Relaxed surfaces of ReSnCl6 (P-3)

Miller indices refer to the conventional cell with roughly a = 6.7 Å, c = 11.5 Å. A slab's termination, or an adsorbate's site, needn't be the most stable one. Unless it was free, the lattice is the bulk crystal's, which may come from another functional.

A (0001) slab (24 Cl, 4 Re and 4 Sn atoms), relaxed in r2SCAN+rVV10:
32
Lattice="6.6656 0 0 0.0007 11.568 0 0 0 22.9064" pbc="T T F"
Cl 0.537 1.874 7.246
Cl 4.687 4.381 7.239
Cl 1.442 5.314 7.247
Cl 3.87 7.658 7.246
Cl 1.354 10.165 7.239
Cl 4.775 11.098 7.247
Re 3.336 5.782 8.626
Re 0.003 11.566 8.626
Sn 6.663 3.853 9.013
Sn 3.33 9.637 9.013
Cl 1.879 0.482 9.928
Cl 5.318 1.378 9.935
Cl 2.819 3.915 9.929
Cl 5.212 6.266 9.928
Cl 1.985 7.162 9.935
Cl 6.152 9.699 9.929
Cl 0.533 1.858 12.977
Cl 4.7 4.394 12.971
Cl 1.473 5.29 12.979
Cl 3.866 7.642 12.977
Cl 1.368 10.178 12.971
Cl 4.806 11.074 12.979
Sn 3.355 1.919 13.894
Sn 0.022 7.703 13.894
Re 3.35 5.774 14.28
Re 0.017 11.558 14.28
Cl 1.91 0.458 15.659
Cl 5.331 1.391 15.668
Cl 2.815 3.899 15.66
Cl 5.244 6.242 15.659
Cl 1.998 7.175 15.668
Cl 6.148 9.683 15.66

A (0001) slab (24 Cl, 4 Re and 4 Sn atoms), relaxed in r2SCAN+rVV10:
32
Lattice="6.6656 0 0 0.0007 11.568 0 0 0 22.9353" pbc="T T F"
Cl 0.548 1.843 7.22
Cl 4.667 4.39 7.216
Cl 1.473 5.323 7.222
Cl 3.881 7.627 7.22
Cl 1.334 10.174 7.216
Cl 4.806 11.107 7.222
Sn 3.349 1.925 8.179
Sn 0.016 7.709 8.179
Re 3.343 5.78 8.543
Re 0.011 11.564 8.543
Cl 1.916 0.429 9.919
Cl 5.348 1.425 9.928
Cl 2.772 3.911 9.92
Cl 5.249 6.213 9.919
Cl 2.016 7.209 9.928
Cl 6.105 9.695 9.92
Cl 0.599 1.849 13.015
Cl 4.688 4.336 13.007
Cl 1.455 5.331 13.016
Cl 3.932 7.633 13.015
Cl 1.356 10.12 13.007
Cl 4.788 11.115 13.016
Re 3.361 5.764 14.392
Re 0.029 11.548 14.392
Sn 0.022 3.835 14.756
Sn 3.355 9.619 14.756
Cl 1.898 0.437 15.714
Cl 5.37 1.37 15.719
Cl 2.823 3.917 15.715
Cl 5.231 6.221 15.714
Cl 2.037 7.154 15.719
Cl 6.156 9.701 15.715
